Relaxed structures from a DFT study of Er on Hf's site in HfZrO4 (P-1)

They can include metastable forms and reference structures, such as a clean host or a free molecule. Learned potentials proposed many of the starting structures, and made any amorphous part.

A periodic cell (ErHf11O48Zr12, charge -1), relaxed in r2SCAN:
72
Lattice="-6.0065 5.1987 -5.2178 -6.0416 -5.2094 -5.2139 -3.3502 0.0228 10.493" pbc="T T T"
O -8.517 -0.899 -6.978
Zr -10.249 0.213 -6.725
Hf -7.354 -2.408 -6.292
Hf -7.336 2.82 -6.296
O -9.062 1.749 -6.01
O -10.923 -1.284 -5.307
O -6.34 -3.978 -5.155
O -11.377 1.283 -5.064
O -6.258 1.298 -5.089
O -8.108 -1.764 -4.374
O -8.085 3.465 -4.4
Hf -9.833 -2.82 -4.11
Hf -9.812 2.393 -4.109
Zr -12.047 -0.222 -3.671
Zr -6.927 -0.218 -3.68
O -8.647 0.88 -3.405
O -10.463 -1.359 -2.697
O -5.306 3.841 -2.713
O -5.388 -1.285 -2.633
O -10.944 1.356 -2.467
O -5.827 1.374 -2.48
O -5.885 -3.888 -2.417
O -12.77 -0.884 -1.757
O -7.68 -0.886 -1.759
O -2.505 -0.873 -1.787
O -7.621 4.322 -1.773
Zr -14.496 0.246 -1.467
Zr -9.377 0.225 -1.48
Zr -4.245 0.22 -1.504
Hf -6.47 -2.382 -1.06
Hf -6.451 2.822 -1.067
O -8.2 -3.451 -0.779
O -8.17 1.742 -0.778
O -3.06 1.758 -0.8
O -10.034 -1.279 -0.081
O -4.891 -1.276 -0.073
O -5.37 1.277 0.136
O -10.487 1.283 0.159
O -7.219 -1.74 0.842
O -7.191 3.456 0.838
O -12.336 -1.76 0.86
Hf -8.946 -2.808 1.121
Hf -8.926 2.4 1.12
Zr -0.874 -0.207 1.523
Zr -11.163 -0.221 1.583
Zr -6.027 -0.217 1.551
O -7.786 -4.343 1.796
O -7.758 0.884 1.821
O -2.63 0.868 1.799
O -12.865 0.798 1.886
O -4.44 -1.351 2.526
O -9.559 -1.349 2.537
O -9.552 3.857 2.543
O -10.07 -3.818 2.756
O -10.06 1.375 2.782
O -4.932 1.364 2.751
O -6.75 -0.858 3.464
Zr -3.334 0.231 3.726
Zr -8.488 0.243 3.751
Hf -5.569 -2.371 4.17
Hf -5.562 2.824 4.167
O -7.262 -3.472 4.374
O -7.284 1.751 4.46
O -3.935 -1.263 5.125
O -9.205 -1.198 5.136
O -9.099 3.936 5.164
O -4.474 1.289 5.361
O -6.22 -1.697 6.033
Er -8.054 -2.767 6.376
Hf -8.031 2.406 6.366
Zr -5.115 -0.202 6.776
O -6.871 0.884 7.066

A periodic cell (ErHf11O48Zr12, charge +1), relaxed in r2SCAN:
72
Lattice="-6.0065 5.1987 -5.2178 -6.0416 -5.2094 -5.2139 -3.3502 0.0228 10.493" pbc="T T T"
O -8.596 -0.753 -7.14
Zr -10.349 0.139 -6.562
Hf -7.42 -2.367 -6.337
Hf -7.385 2.79 -6.289
O -9.129 1.747 -6.068
O -6.358 -3.93 -5.172
O -10.957 -1.287 -5.241
O -6.276 1.29 -5.1
O -11.409 1.276 -5.006
O -8.165 -1.681 -4.454
O -8.107 3.469 -4.394
Hf -9.835 -2.811 -4.087
Er -4.773 -2.658 -4.11
Hf -9.829 2.414 -4.097
Zr -6.957 -0.186 -3.683
Zr -12.077 -0.214 -3.582
O -8.663 0.898 -3.404
O -10.484 -1.354 -2.664
O -5.254 3.887 -2.701
O -5.419 -1.247 -2.611
O -5.84 1.406 -2.476
O -5.695 -3.884 -2.432
O -10.934 1.391 -2.43
O -7.71 -0.924 -1.784
O -7.583 4.337 -1.785
O -12.806 -0.927 -1.714
O -2.505 -0.843 -1.748
Zr -9.363 0.227 -1.485
Zr -4.253 0.231 -1.487
Zr -14.558 0.156 -1.394
Hf -6.458 -2.361 -1.033
Hf -6.473 2.811 -1.043
O -3.109 1.824 -0.827
O -8.132 -3.493 -0.711
O -8.156 1.74 -0.75
O -10.022 -1.279 -0.071
O -4.899 -1.272 -0.053
O -10.442 1.291 0.159
O -5.37 1.282 0.168
O -13.055 0.652 0.559
O -7.231 -1.702 0.832
O -12.299 -1.818 0.909
O -7.217 3.499 0.857
Hf -8.924 -2.827 1.158
Hf -8.905 2.407 1.16
Zr -11.092 -0.246 1.47
Zr -0.865 -0.212 1.514
Zr -6.026 -0.217 1.581
O -2.57 0.935 1.825
O -7.743 0.894 1.87
O -7.742 -4.249 1.984
O -9.594 -1.34 2.521
O -4.409 -1.319 2.548
O -9.546 3.865 2.589
O -10.09 -3.823 2.783
O -10.104 1.361 2.755
O -4.913 1.351 2.776
O -6.786 -0.964 3.497
Zr -3.29 0.26 3.738
Zr -8.499 0.248 3.759
Hf -5.427 -2.307 4.2
Hf -5.568 2.791 4.19
O -7.28 1.718 4.486
O -7.093 -3.63 4.578
O -9.225 -1.21 5.126
O -3.906 -1.244 5.148
O -9.146 3.889 5.198
O -4.44 1.287 5.38
O -6.171 -1.767 6.098
Hf -8.034 2.4 6.387
Zr -5.129 -0.182 6.815
O -6.902 0.842 7.064

A periodic cell (ErHf23O96Zr24, charge -1), relaxed in r2SCAN:
144
Lattice="4.2063 -10.4216 -5.2528 -4.2767 -10.3946 5.2606 -6.9153 -0.0147 -10.4522" pbc="T T T"
Zr -3.591 -10.638 -14.18
O -2.552 -9.114 -12.907
O -4.338 -11.314 -12.254
O -4.359 -6.111 -12.25
Zr -0.911 -10.214 -11.994
Hf -3.158 -12.813 -11.553
Hf -3.141 -7.607 -11.548
O -4.878 -13.886 -11.257
O -4.873 -8.68 -11.259
O -6.81 -16.838 -10.59
O -6.719 -11.69 -10.559
O -1.585 -11.711 -10.577
O -6.71 -6.496 -10.557
O -6.666 -1.304 -10.559
O -2.037 -9.141 -10.331
O -3.901 -12.157 -9.648
O -3.888 -6.958 -9.642
Hf -5.624 -13.228 -9.354
Hf -5.61 -8.033 -9.363
Hf -0.473 -8.035 -9.379
Hf -5.589 -2.829 -9.362
Er -5.65 -18.411 -9.349
Zr -2.709 -15.841 -8.95
Zr -7.878 -15.831 -8.911
Zr -7.846 -10.637 -8.921
Zr -2.704 -10.64 -8.94
Zr -7.832 -5.435 -8.921
Zr -2.685 -5.444 -8.94
O -4.462 -14.747 -8.655
O 0.692 -9.553 -8.679
O -4.431 -9.543 -8.66
O -4.42 -4.349 -8.662
O -1.12 -11.772 -7.965
O -6.241 -6.564 -7.952
O -1.1 -6.576 -7.959
O -6.344 -16.903 -7.866
O -6.253 -11.762 -7.946
O -6.227 -1.379 -7.943
O -1.617 -14.252 -7.722
O -6.769 -14.241 -7.709
O -6.727 -9.065 -7.724
O -1.609 -9.061 -7.724
O -6.729 -3.861 -7.711
O -3.451 -16.496 -7.023
O -8.567 -11.303 -7.011
O -3.423 -11.288 -7.017
O 1.704 -11.287 -7.037
O -8.554 -6.074 -7.008
O -3.399 -6.086 -7.02
Zr -0.028 -10.192 -6.753
Zr -5.188 -15.4 -6.735
Zr -5.158 -10.193 -6.736
Zr -5.134 -4.987 -6.739
Hf -2.283 -18.005 -6.319
Hf -7.398 -12.799 -6.293
Hf -2.261 -12.801 -6.312
Hf -7.373 -7.592 -6.301
Hf -2.239 -7.601 -6.311
O -9.066 -8.693 -6.1
O 1.141 -8.659 -6.057
O -4.002 -19.074 -6.023
O -9.121 -13.878 -6.005
O -3.979 -13.873 -6.028
O -3.954 -8.678 -6.029
O -3.937 -3.476 -6.022
O -0.713 -16.895 -5.35
O -5.836 -16.897 -5.301
O -5.819 -11.698 -5.332
O -0.691 -11.691 -5.343
O -5.738 -6.477 -5.345
O -0.674 -6.485 -5.344
O -6.303 -14.344 -5.093
O -1.17 -14.337 -5.112
O -6.272 -9.136 -5.101
O -1.159 -9.138 -5.11
O -6.264 -3.921 -5.102
O -1.131 -3.936 -5.112
O -3.028 -17.356 -4.413
O -8.131 -12.18 -4.386
O -3.011 -12.153 -4.409
O 2.119 -12.152 -4.434
O -2.985 -6.954 -4.408
O 2.127 -6.958 -4.425
O -8.022 -6.914 -4.434
O -2.968 -1.755 -4.403
Hf -4.735 -13.227 -4.13
Hf 0.401 -13.224 -4.146
Hf -4.716 -8.018 -4.132
Hf 0.414 -8.024 -4.143
Hf -4.696 -2.814 -4.127
Zr -1.836 -15.838 -3.706
Zr -6.953 -10.639 -3.671
Zr -1.819 -10.633 -3.702
Zr -1.802 -5.43 -3.704
O -3.567 -14.739 -3.422
O 1.56 -14.74 -3.446
O -8.658 -9.629 -3.363
O -3.55 -9.537 -3.425
O 1.569 -9.546 -3.444
O -3.533 -4.335 -3.424
O -0.254 -16.969 -2.744
O -5.349 -11.775 -2.701
O -0.238 -11.768 -2.729
O -5.341 -6.556 -2.711
O -0.228 -6.564 -2.729
O -0.765 -19.45 -2.523
O -5.869 -14.257 -2.473
O -0.745 -14.253 -2.492
O -0.727 -9.052 -2.493
O -5.849 -9.044 -2.478
O -0.716 -3.844 -2.494
O -2.566 -16.481 -1.79
O -2.538 -11.276 -1.779
O -2.522 -6.07 -1.78
O -7.648 -11.298 -1.73
Zr -4.285 -15.386 -1.498
Zr 0.834 -15.382 -1.517
Zr -4.273 -10.181 -1.503
Zr 0.864 -10.186 -1.52
Zr -4.252 -4.973 -1.499
Zr 0.865 -4.981 -1.515
Hf -1.393 -18.003 -1.079
Hf -1.37 -12.791 -1.073
Hf -1.358 -7.591 -1.079
Hf -1.332 -2.378 -1.076
Hf -6.491 -12.8 -1.049
O -3.094 -13.863 -0.79
O -3.083 -8.655 -0.806
O -3.058 -3.452 -0.795
O -4.928 -11.678 -0.085
O -0.379 -19.577 0.06
O -0.284 -14.298 0.134
O -5.402 -9.124 0.129
O -0.273 -9.122 0.12
O -0.252 -3.922 0.124
O -2.125 -12.145 0.823
O -2.111 -6.941 0.82
Hf -3.847 -13.21 1.115
Hf -3.833 -8.014 1.1
Zr -6.057 -10.618 1.55
O -2.694 -14.723 1.823
O -2.677 -9.546 1.777
O -4.482 -11.755 2.527
Zr -3.381 -10.157 3.733

A periodic cell (ErHf23O96Zr24, charge +1), relaxed in r2SCAN:
144
Lattice="4.2063 -10.4216 -5.2528 -4.2767 -10.3946 5.2606 -6.9153 -0.0147 -10.4522" pbc="T T T"
Zr -3.589 -10.651 -14.199
O -2.36 -9.124 -12.946
O -4.3 -11.306 -12.266
O -4.377 -6.116 -12.256
Zr -1 -10.288 -11.86
Hf -3.187 -12.844 -11.548
Hf -3.141 -7.588 -11.545
O -4.881 -13.912 -11.26
O -4.834 -8.702 -11.26
O -6.805 -16.85 -10.596
O -6.719 -11.698 -10.562
O -6.71 -6.512 -10.556
O -6.706 -1.355 -10.564
O -1.616 -11.721 -10.545
O -2.058 -9.157 -10.313
O -3.883 -6.954 -9.661
O -3.917 -12.174 -9.645
Er -5.709 -18.283 -9.351
Hf -5.645 -13.231 -9.356
Hf -5.606 -8.031 -9.379
Hf -0.486 -8.025 -9.389
Hf -5.59 -2.845 -9.368
Zr -7.917 -15.808 -8.915
Zr -2.716 -15.832 -8.931
Zr -2.724 -10.655 -8.911
Zr -7.852 -10.63 -8.912
Zr -7.838 -5.454 -8.924
Zr -2.68 -5.437 -8.947
O -4.479 -14.77 -8.667
O 0.678 -9.55 -8.707
O -4.432 -9.542 -8.661
O -4.423 -4.357 -8.672
O -1.122 -11.789 -7.961
O -1.1 -6.577 -7.974
O -6.181 -1.35 -7.953
O -6.375 -16.873 -7.853
O -6.264 -11.749 -7.948
O -6.215 -6.54 -7.948
O -1.619 -14.272 -7.721
O -6.778 -14.234 -7.72
O -1.607 -9.065 -7.725
O -6.717 -9.027 -7.721
O -6.734 -3.852 -7.715
O 1.687 -11.315 -7.072
O -3.454 -16.484 -7.018
O -8.597 -11.345 -7.025
O -3.421 -11.29 -7.009
O -8.585 -6.192 -6.996
O -3.38 -6.059 -7.018
Zr -5.138 -10.18 -6.759
Zr -0.035 -10.201 -6.761
Zr -5.105 -4.954 -6.753
Zr -5.189 -15.394 -6.737
Hf -2.299 -18.02 -6.34
Hf -7.414 -12.823 -6.305
Hf -2.25 -12.815 -6.307
Hf -2.225 -7.595 -6.32
Hf -7.223 -7.527 -6.298
O -4.054 -19.083 -6.128
O 1.143 -8.677 -6.061
O -3.964 -3.405 -6.066
O -9.129 -13.889 -6.001
O -3.98 -13.868 -6.038
O -3.943 -8.657 -6.045
O -8.885 -8.861 -5.905
O -0.723 -16.908 -5.355
O -5.714 -6.456 -5.351
O -5.838 -16.902 -5.31
O -5.816 -11.693 -5.347
O -0.687 -11.696 -5.341
O -0.662 -6.47 -5.349
O -6.295 -14.347 -5.108
O -1.176 -14.346 -5.11
O -6.222 -9.127 -5.127
O -1.154 -9.135 -5.112
O -6.258 -3.92 -5.096
O -1.169 -3.897 -5.145
O -8.833 -9.765 -4.715
O -3.022 -1.685 -4.493
O -3.04 -17.382 -4.441
O -8.1 -12.221 -4.368
O -3.011 -12.154 -4.414
O 2.107 -12.146 -4.435
O -7.968 -6.984 -4.395
O 2.13 -6.953 -4.444
O -2.973 -6.946 -4.417
Hf -4.716 -13.246 -4.143
Hf 0.393 -13.235 -4.139
Hf -4.682 -8.007 -4.129
Hf 0.417 -8.025 -4.145
Hf -4.692 -2.824 -4.117
Zr -6.871 -10.666 -3.806
Zr -1.847 -15.857 -3.719
Zr -1.812 -10.637 -3.709
Zr -1.794 -5.418 -3.72
O -3.575 -14.752 -3.436
O 1.574 -14.744 -3.424
O -3.545 -9.526 -3.422
O 1.615 -9.522 -3.434
O -3.528 -4.321 -3.435
O -0.265 -16.98 -2.746
O -5.379 -11.757 -2.749
O -0.233 -11.769 -2.727
O -5.345 -6.567 -2.711
O -0.227 -6.562 -2.735
O -0.771 -19.474 -2.527
O -0.746 -14.262 -2.499
O -5.875 -14.234 -2.489
O -5.894 -9.065 -2.525
O -0.709 -9.06 -2.497
O -0.731 -3.837 -2.511
O -7.729 -11.171 -1.917
O -2.579 -16.491 -1.806
O -2.557 -11.288 -1.804
O -2.529 -6.087 -1.801
Zr -4.294 -15.376 -1.504
Zr 0.819 -15.39 -1.528
Zr -4.273 -10.175 -1.518
Zr 0.872 -10.191 -1.521
Zr -4.255 -4.997 -1.497
Zr 0.847 -4.985 -1.516
Hf -1.416 -18.014 -1.098
Hf -1.376 -12.785 -1.081
Hf -6.53 -12.746 -1.108
Hf -1.359 -7.596 -1.086
Hf -1.369 -2.407 -1.083
O -3.094 -13.869 -0.791
O -3.063 -8.696 -0.772
O -3.068 -3.476 -0.781
O -4.96 -11.668 -0.119
O -0.356 -19.567 0.035
O -0.3 -14.306 0.122
O -5.408 -9.119 0.109
O -0.257 -9.128 0.117
O -0.263 -3.949 0.12
O -2.158 -12.093 0.795
O -2.127 -6.924 0.797
Hf -3.864 -13.2 1.086
Hf -3.833 -8.018 1.108
Zr -6.075 -10.601 1.532
O -2.706 -14.698 1.821
O -2.619 -9.45 1.918
O -4.477 -11.738 2.52
Zr -3.425 -10.26 3.755

A periodic cell (ErHf11O48Zr12, charge +1), relaxed in HSE06:
72
Lattice="-6.0065 5.1987 -5.2178 -6.0416 -5.2094 -5.2139 -3.3502 0.0228 10.493" pbc="T T T"
O -8.618 -0.746 -7.167
Zr -10.35 0.138 -6.559
Hf -7.423 -2.364 -6.337
Hf -7.386 2.796 -6.292
O -9.136 1.739 -6.073
O -6.354 -3.938 -5.178
O -10.96 -1.277 -5.248
O -6.275 1.286 -5.097
O -11.404 1.268 -5
O -8.166 -1.659 -4.468
O -8.108 3.488 -4.406
Hf -9.832 -2.812 -4.085
Er -4.765 -2.655 -4.103
Hf -9.828 2.415 -4.097
Zr -6.963 -0.181 -3.68
Zr -12.084 -0.213 -3.578
O -8.644 0.911 -3.387
O -10.5 -1.342 -2.67
O -5.273 3.895 -2.704
O -5.434 -1.23 -2.603
O -5.829 1.395 -2.473
O -5.689 -3.894 -2.428
O -10.919 1.381 -2.422
O -7.737 -0.94 -1.813
O -2.525 -0.85 -1.768
O -7.604 4.324 -1.813
O -12.829 -0.942 -1.734
Zr -9.36 0.225 -1.486
Zr -4.254 0.229 -1.487
Zr -14.56 0.154 -1.399
Hf -6.467 -2.357 -1.031
Hf -6.475 2.813 -1.048
O -3.11 1.813 -0.823
O -8.13 -3.516 -0.698
O -8.15 1.716 -0.742
O -10.031 -1.268 -0.075
O -4.905 -1.265 -0.049
O -10.43 1.28 0.164
O -5.364 1.272 0.171
O -13.041 0.661 0.573
O -7.238 -1.676 0.82
O -7.218 3.523 0.844
O -12.282 -1.829 0.907
Hf -8.923 -2.831 1.158
Hf -8.9 2.405 1.158
Zr -11.09 -0.255 1.468
Zr -0.867 -0.209 1.514
Zr -6.031 -0.214 1.585
O -2.548 0.949 1.846
O -7.722 0.908 1.894
O -7.722 -4.234 2.01
O -9.61 -1.333 2.517
O -4.426 -1.31 2.545
O -9.558 3.883 2.587
O -10.077 -3.834 2.781
O -4.897 1.341 2.779
O -10.087 1.356 2.758
O -6.804 -0.976 3.48
Zr -3.285 0.256 3.734
Zr -8.496 0.25 3.757
Hf -5.43 -2.306 4.201
Hf -5.57 2.789 4.189
O -7.282 1.697 4.498
O -7.071 -3.683 4.623
O -9.229 -1.195 5.121
O -3.905 -1.242 5.135
O -9.148 3.905 5.195
O -4.434 1.274 5.38
O -6.153 -1.753 6.099
Hf -8.029 2.396 6.389
Zr -5.133 -0.176 6.817
O -6.893 0.842 7.083

A periodic cell (ErHf11O48Zr12, charge -1), relaxed in HSE06:
72
Lattice="-6.0065 5.1987 -5.2178 -6.0416 -5.2094 -5.2139 -3.3502 0.0228 10.493" pbc="T T T"
O -8.53 -0.903 -6.993
Zr -10.247 0.21 -6.725
Hf -7.353 -2.407 -6.292
Hf -7.338 2.821 -6.296
O -9.066 1.734 -6.007
O -10.926 -1.275 -5.309
O -6.342 -3.993 -5.158
O -11.376 1.273 -5.059
O -6.256 1.292 -5.087
O -8.104 -1.751 -4.376
O -8.083 3.478 -4.404
Hf -9.831 -2.822 -4.111
Hf -9.811 2.391 -4.11
Zr -12.05 -0.22 -3.67
Zr -6.929 -0.214 -3.68
O -8.633 0.883 -3.388
O -10.477 -1.347 -2.699
O -5.319 3.852 -2.716
O -5.404 -1.265 -2.628
O -10.931 1.343 -2.465
O -5.815 1.364 -2.477
O -5.876 -3.903 -2.411
O -12.784 -0.886 -1.773
O -7.696 -0.888 -1.774
O -2.521 -0.876 -1.804
O -7.635 4.318 -1.79
Zr -14.494 0.244 -1.47
Zr -9.375 0.223 -1.48
Zr -4.243 0.22 -1.504
Hf -6.471 -2.382 -1.06
Hf -6.453 2.822 -1.067
O -8.204 -3.463 -0.775
O -8.173 1.728 -0.774
O -3.064 1.746 -0.797
O -10.035 -1.271 -0.085
O -4.893 -1.266 -0.073
O -5.369 1.268 0.14
O -10.484 1.273 0.162
O -7.214 -1.726 0.838
O -7.186 3.469 0.834
O -12.332 -1.749 0.857
Hf -8.944 -2.808 1.122
Hf -8.924 2.401 1.119
Zr -0.877 -0.206 1.522
Zr -11.162 -0.223 1.584
Zr -6.031 -0.213 1.553
O -7.773 -4.344 1.809
O -7.744 0.887 1.837
O -2.617 0.869 1.816
O -12.845 0.789 1.906
O -9.57 -1.336 2.534
O -4.453 -1.338 2.523
O -9.564 3.869 2.541
O -10.058 -3.83 2.757
O -10.048 1.364 2.784
O -4.92 1.352 2.754
O -6.763 -0.857 3.448
Zr -3.33 0.229 3.726
Zr -8.487 0.241 3.75
Hf -5.571 -2.37 4.168
Hf -5.564 2.825 4.168
O -7.265 -3.486 4.368
O -7.287 1.739 4.463
O -3.934 -1.252 5.122
O -9.21 -1.182 5.132
O -9.101 3.944 5.159
O -4.471 1.28 5.363
O -6.205 -1.678 6.028
Er -8.051 -2.767 6.38
Hf -8.031 2.405 6.366
Zr -5.116 -0.197 6.777
O -6.858 0.885 7.082

A periodic cell (ErHf11O48Zr12, net moment 1 μB), relaxed in HSE06:
72
Lattice="-6.0065 5.1987 -5.2178 -6.0416 -5.2094 -5.2139 -3.3502 0.0228 10.493" pbc="T T T"
O -8.53 -0.895 -6.994
Zr -10.259 0.194 -6.735
Hf -7.368 -2.403 -6.288
Hf -7.368 2.791 -6.293
O -9.089 1.73 -6.017
O -10.931 -1.27 -5.309
O -6.281 -3.999 -5.186
O -11.385 1.272 -5.054
O -6.26 1.272 -5.093
O -8.104 -1.751 -4.377
O -8.085 3.474 -4.404
Hf -9.84 -2.812 -4.108
Hf -9.809 2.39 -4.114
Zr -12.057 -0.191 -3.662
Zr -6.936 -0.214 -3.674
O -8.637 0.88 -3.391
O -10.51 -1.339 -2.69
O -5.321 3.853 -2.724
O -5.405 -1.264 -2.616
O -10.919 1.374 -2.466
O -5.818 1.37 -2.471
O -5.873 -3.894 -2.414
O -7.699 -0.887 -1.77
O -2.52 -0.881 -1.811
O -7.621 4.329 -1.785
O -12.781 -0.785 -1.685
Zr -14.601 0.146 -1.513
Zr -9.371 0.218 -1.484
Zr -4.246 0.221 -1.497
Hf -6.453 2.823 -1.061
Hf -6.469 -2.375 -1.049
O -8.199 -3.445 -0.766
O -8.178 1.737 -0.762
O -3.067 1.745 -0.793
O -10.038 -1.262 -0.077
O -4.891 -1.264 -0.062
O -5.372 1.267 0.144
O -10.493 1.287 0.154
O -7.212 -1.725 0.845
O -12.327 -1.774 0.873
O -7.173 3.464 0.88
Hf -8.949 -2.797 1.123
Hf -8.902 2.382 1.131
Zr -0.878 -0.207 1.522
Zr -11.166 -0.228 1.581
Zr -6.025 -0.216 1.553
O -7.799 -4.344 1.827
O -7.739 0.866 1.849
O -2.6 0.889 1.813
O -12.86 0.782 1.863
O -9.574 -1.34 2.543
O -4.422 -1.313 2.53
O -9.57 3.866 2.545
O -10.084 -3.831 2.751
O -10.045 1.358 2.78
O -4.918 1.355 2.756
O -6.779 -0.939 3.461
Zr -3.3 0.264 3.72
Zr -8.494 0.227 3.755
Hf -5.427 -2.305 4.16
Hf -5.567 2.825 4.179
O -7.201 -3.504 4.332
O -7.294 1.745 4.441
O -9.195 -1.208 5.137
O -3.895 -1.227 5.131
O -9.124 3.915 5.154
O -4.479 1.293 5.354
O -6.191 -1.685 6.004
Er -8.048 -2.742 6.424
Hf -8.037 2.401 6.366
Zr -5.145 -0.184 6.768
O -6.88 0.869 7.07

A periodic cell (ErHf11O48Zr12, charge +1), relaxed in DD-RSH-CAM:
72
Lattice="-6.0065 5.1987 -5.2178 -6.0416 -5.2094 -5.2139 -3.3502 0.0228 10.493" pbc="T T T"
O -8.629 -0.757 -7.183
Zr -10.347 0.135 -6.555
Hf -7.427 -2.365 -6.339
Hf -7.389 2.793 -6.29
O -9.121 1.715 -6.046
O -10.968 -1.281 -5.256
O -6.342 -3.941 -5.176
O -6.263 1.288 -5.088
O -11.39 1.264 -4.991
O -8.178 -1.641 -4.485
O -8.117 3.506 -4.423
Hf -9.826 -2.813 -4.083
Er -4.766 -2.65 -4.104
Hf -9.825 2.415 -4.096
Zr -6.971 -0.178 -3.681
Zr -12.087 -0.213 -3.578
O -8.627 0.931 -3.361
O -10.515 -1.339 -2.678
O -5.289 3.9 -2.708
O -5.45 -1.221 -2.609
O -5.814 1.394 -2.464
O -5.674 -3.894 -2.416
O -10.905 1.377 -2.416
O -7.753 -0.954 -1.831
O -2.545 -0.878 -1.795
O -7.618 4.307 -1.83
O -12.84 -0.95 -1.746
Zr -9.358 0.226 -1.483
Zr -4.252 0.228 -1.488
Zr -14.561 0.153 -1.402
Hf -6.474 -2.357 -1.033
Hf -6.479 2.812 -1.048
O -3.094 1.789 -0.801
O -8.121 -3.534 -0.68
O -8.138 1.697 -0.721
O -10.042 -1.267 -0.081
O -4.917 -1.27 -0.057
O -10.42 1.282 0.17
O -5.352 1.271 0.179
O -13.02 0.679 0.602
O -7.247 -1.663 0.803
O -7.226 3.538 0.83
O -12.288 -1.818 0.888
Hf -8.919 -2.832 1.159
Hf -8.896 2.406 1.158
Zr -11.092 -0.258 1.462
Zr -0.872 -0.211 1.515
Zr -6.036 -0.214 1.582
O -7.711 0.921 1.911
O -2.533 0.963 1.867
O -7.712 -4.223 2.027
O -9.623 -1.335 2.509
O -4.442 -1.308 2.537
O -9.571 3.889 2.582
O -10.066 -3.839 2.785
O -4.881 1.337 2.785
O -10.071 1.355 2.765
O -6.812 -0.98 3.456
Zr -3.281 0.253 3.736
Zr -8.492 0.25 3.756
Hf -5.436 -2.305 4.195
Hf -5.575 2.787 4.187
O -7.275 1.681 4.513
O -7.064 -3.698 4.632
O -9.243 -1.193 5.112
O -3.912 -1.247 5.127
O -9.156 3.906 5.19
O -4.423 1.275 5.385
O -6.173 -1.714 6.061
Hf -8.026 2.398 6.39
Zr -5.137 -0.174 6.816
O -6.876 0.866 7.108

A periodic cell (ErHf11O48Zr12, charge -1), relaxed in DD-RSH-CAM:
72
Lattice="-6.0065 5.1987 -5.2178 -6.0416 -5.2094 -5.2139 -3.3502 0.0228 10.493" pbc="T T T"
O -8.547 -0.934 -7.018
Zr -10.24 0.208 -6.722
Hf -7.358 -2.409 -6.291
Hf -7.344 2.82 -6.297
O -9.051 1.709 -5.981
O -10.939 -1.279 -5.318
O -6.333 -3.995 -5.154
O -6.245 1.294 -5.078
O -11.363 1.275 -5.048
O -8.12 -1.727 -4.4
O -8.098 3.501 -4.429
Hf -9.826 -2.822 -4.109
Hf -9.807 2.391 -4.109
Zr -12.055 -0.221 -3.67
Zr -6.937 -0.213 -3.679
O -8.616 0.908 -3.362
O -10.493 -1.345 -2.708
O -5.335 3.855 -2.726
O -5.423 -1.255 -2.631
O -10.914 1.34 -2.456
O -5.799 1.364 -2.468
O -5.861 -3.909 -2.397
O -12.801 -0.911 -1.798
O -7.715 -0.912 -1.798
O -2.54 -0.901 -1.83
O -7.652 4.295 -1.816
Zr -14.487 0.243 -1.469
Zr -9.369 0.223 -1.479
Zr -4.239 0.221 -1.504
Hf -6.476 -2.381 -1.06
Hf -6.458 2.823 -1.069
O -8.19 -3.486 -0.751
O -3.051 1.721 -0.772
O -8.159 1.705 -0.75
O -10.047 -1.274 -0.095
O -4.905 -1.268 -0.082
O -5.356 1.27 0.15
O -10.472 1.275 0.173
O -12.347 -1.725 0.832
O -7.229 -1.702 0.814
O -7.2 3.493 0.809
Hf -8.938 -2.808 1.124
Hf -8.918 2.401 1.119
Zr -0.883 -0.206 1.52
Zr -11.166 -0.226 1.584
Zr -6.037 -0.213 1.552
O -7.755 -4.321 1.832
O -2.6 0.893 1.841
O -12.822 0.81 1.935
O -7.727 0.912 1.862
O -9.586 -1.334 2.526
O -4.469 -1.335 2.513
O -9.582 3.871 2.531
O -10.041 -3.833 2.765
O -4.904 1.348 2.764
O -10.031 1.361 2.792
O -6.78 -0.881 3.422
Zr -3.323 0.228 3.727
Zr -8.48 0.241 3.75
Hf -5.574 -2.37 4.165
Hf -5.569 2.825 4.167
O -7.246 -3.513 4.389
O -7.273 1.715 4.487
O -3.945 -1.256 5.111
O -9.226 -1.18 5.121
O -9.115 3.939 5.148
O -4.458 1.284 5.372
O -6.217 -1.644 5.997
Er -8.047 -2.764 6.384
Hf -8.028 2.405 6.366
Zr -5.121 -0.194 6.777
O -6.841 0.912 7.107
